Relaxed crystal structures

Sr2NiPoO6 (P21/c), relaxed in r2SCAN+U:
{"group": "P2_1/c", "cell": {"a": 5.724, "b": 5.727, "c": 9.883, "beta": 125.25}, "sites": [["Sr", "4e", 0.2429, 0.0311, 0.7488], ["Ni", "2a", 0, 0, 0], ["Po", "2d", 0.5, 0, 0.5], ["O", "4e", 0.1821, 0.2139, 0.465], ["O", "4e", 0.2522, 0.7166, 0.4645], ["O", "4e", 0.3183, 0.0134, 0.251]]}

Cs2NiGaO4 (I-4), relaxed in r2SCAN+U:
{"group": "I-4", "cell": {"a": 5.928, "c": 8.07}, "sites": [["Ni", "2a", 0, 0, 0], ["Ga", "2c", 0, 0.5, 0.25], ["Cs", "2b", 0, 0, 0.5], ["Cs", "2d", 0, 0.5, 0.75], ["O", "8g", 0.0796, 0.2511, 0.1246]]}

Pb2NiPoO6 (C2/m), relaxed in r2SCAN+U:
{"group": "C2/m", "cell": {"a": 9.951, "b": 5.738, "c": 5.826, "beta": 125.75}, "sites": [["Pb", "4i", 0.2512, 0, 0.7663], ["Ni", "2a", 0, 0, 0], ["Po", "2d", 0, 0.5, 0.5], ["O", "4i", 0.2517, 0, 0.3209], ["O", "8j", 0.0426, 0.2499, 0.7905]]}

Ra2NiPoO6 (Fm-3m), relaxed in r2SCAN+U:
{"group": "Fm-3m", "cell": {"a": 8.389}, "sites": [["Ra", "8c", 0.25, 0.25, 0.25], ["Ni", "4a", 0, 0, 0], ["Po", "4b", 0.5, 0.5, 0.5], ["O", "24e", 0.2535, 0, 0]]}

Ba2NiPoO6 (C2/m), relaxed in r2SCAN+U:
{"group": "C2/m", "cell": {"a": 10.236, "b": 5.9, "c": 10.481, "beta": 110.71}, "sites": [["Ba", "4i", 0.1269, 0, 0.379], ["Ba", "4i", 0.2761, 0, 0.8488], ["Ni", "4i", 0.4149, 0, 0.218], ["Po", "2a", 0, 0, 0], ["Po", "2d", 0, 0.5, 0.5], ["O", "4i", 0.2147, 0, 0.0886], ["O", "4i", 0.3777, 0, 0.6159], ["O", "8j", 0.0103, 0.2416, 0.8631], ["O", "8j", 0.1191, 0.2663, 0.6349]]}

Ra2NiPoO6 (R-3m), relaxed in r2SCAN+U:
{"group": "R-3m", "cell": {"a": 6.004, "c": 29.628}, "sites": [["Ra", "6c", 0, 0, 0.1251], ["Ra", "6c", 0, 0, 0.2846], ["Ni", "6c", 0, 0, 0.4067], ["Po", "3a", 0, 0, 0], ["Po", "3b", 0, 0, 0.5], ["O", "18h", 0.1534, 0.8466, 0.457], ["O", "18h", 0.1609, 0.8391, 0.0405]]}
